Relaxed surfaces of NiB (Cmcm)

Miller indices refer to the conventional cell with roughly a = 2.9 Å, b = 7.3 Å, c = 3.0 Å. A slab's termination, or an adsorbate's site, needn't be the most stable one. Unless it was free, the lattice is the bulk crystal's, which may come from another functional.

A (111) slab with N added as an adsorbate (B16NNi16), relaxed in RPBE with the first 16 atoms held:
33
Lattice="2.8857 4.0762 0 -5.1005 4.0762 0 0 0 20.8186" pbc="T T F"
B -4.082 3.839 5.82
B -0.089 3.839 5.82
Ni 0.966 1.876 5.983
Ni -0.142 5.952 5.983
B -1.047 2.443 6.299
Ni -2.134 4.31 6.287
Ni 1.859 4.31 6.287
B -2.154 6.519 6.299
B -0.132 1.607 7.701
B -1.239 5.684 7.701
Ni -4.104 3.78 7.957
Ni -0.111 3.78 7.957
Ni -2.11 2.149 8.385
Ni -3.217 6.226 8.385
B -2.119 4.328 8.504
B 1.874 4.328 8.504
B -1.212 3.51 9.82
B -2.289 7.542 9.821
Ni -0.108 1.58 9.947
Ni -1.227 5.659 9.919
Ni -3.209 4.034 10.403
Ni 0.789 4.027 10.352
B -2.103 2.129 10.566
B -3.213 6.157 10.571
Ni -1.138 3.463 11.917
B -1.162 1.316 11.987
Ni -2.311 7.567 11.966
Ni 0.821 1.92 12.314
Ni -0.243 5.973 12.348
B 0.774 4.003 12.486
B -3.276 3.881 12.736
B -2.089 5.801 13.026
N -2.998 4.949 13.608

A (111) slab with N added as an adsorbate (B16NNi16), relaxed in RPBE with the first 16 atoms held:
33
Lattice="2.8857 4.0762 0 -5.1005 4.0762 0 0 0 20.8186" pbc="T T F"
B -4.082 3.839 5.82
B -0.089 3.839 5.82
Ni 0.966 1.876 5.983
Ni -0.142 5.952 5.983
B -1.047 2.443 6.299
Ni -2.134 4.31 6.287
Ni 1.859 4.31 6.287
B -2.154 6.519 6.299
B -0.132 1.607 7.701
B -1.239 5.684 7.701
Ni -4.104 3.78 7.957
Ni -0.111 3.78 7.957
Ni -2.11 2.149 8.385
Ni -3.217 6.226 8.385
B -2.119 4.328 8.504
B 1.874 4.328 8.504
B -1.199 3.497 9.815
B -2.321 7.563 9.814
Ni -1.217 5.675 9.926
Ni -0.102 1.587 9.959
Ni -3.196 4.054 10.345
Ni 0.783 4.041 10.38
B -2.081 2.148 10.606
B -3.225 6.198 10.6
B -1.184 1.285 11.92
Ni -2.268 7.541 11.947
B -2.27 5.352 11.968
Ni -1.198 3.479 12.095
Ni -0.318 5.975 12.297
Ni 0.821 1.743 12.415
B -3.232 3.953 12.492
B 0.904 4.192 12.818
N 0.207 3.232 13.493
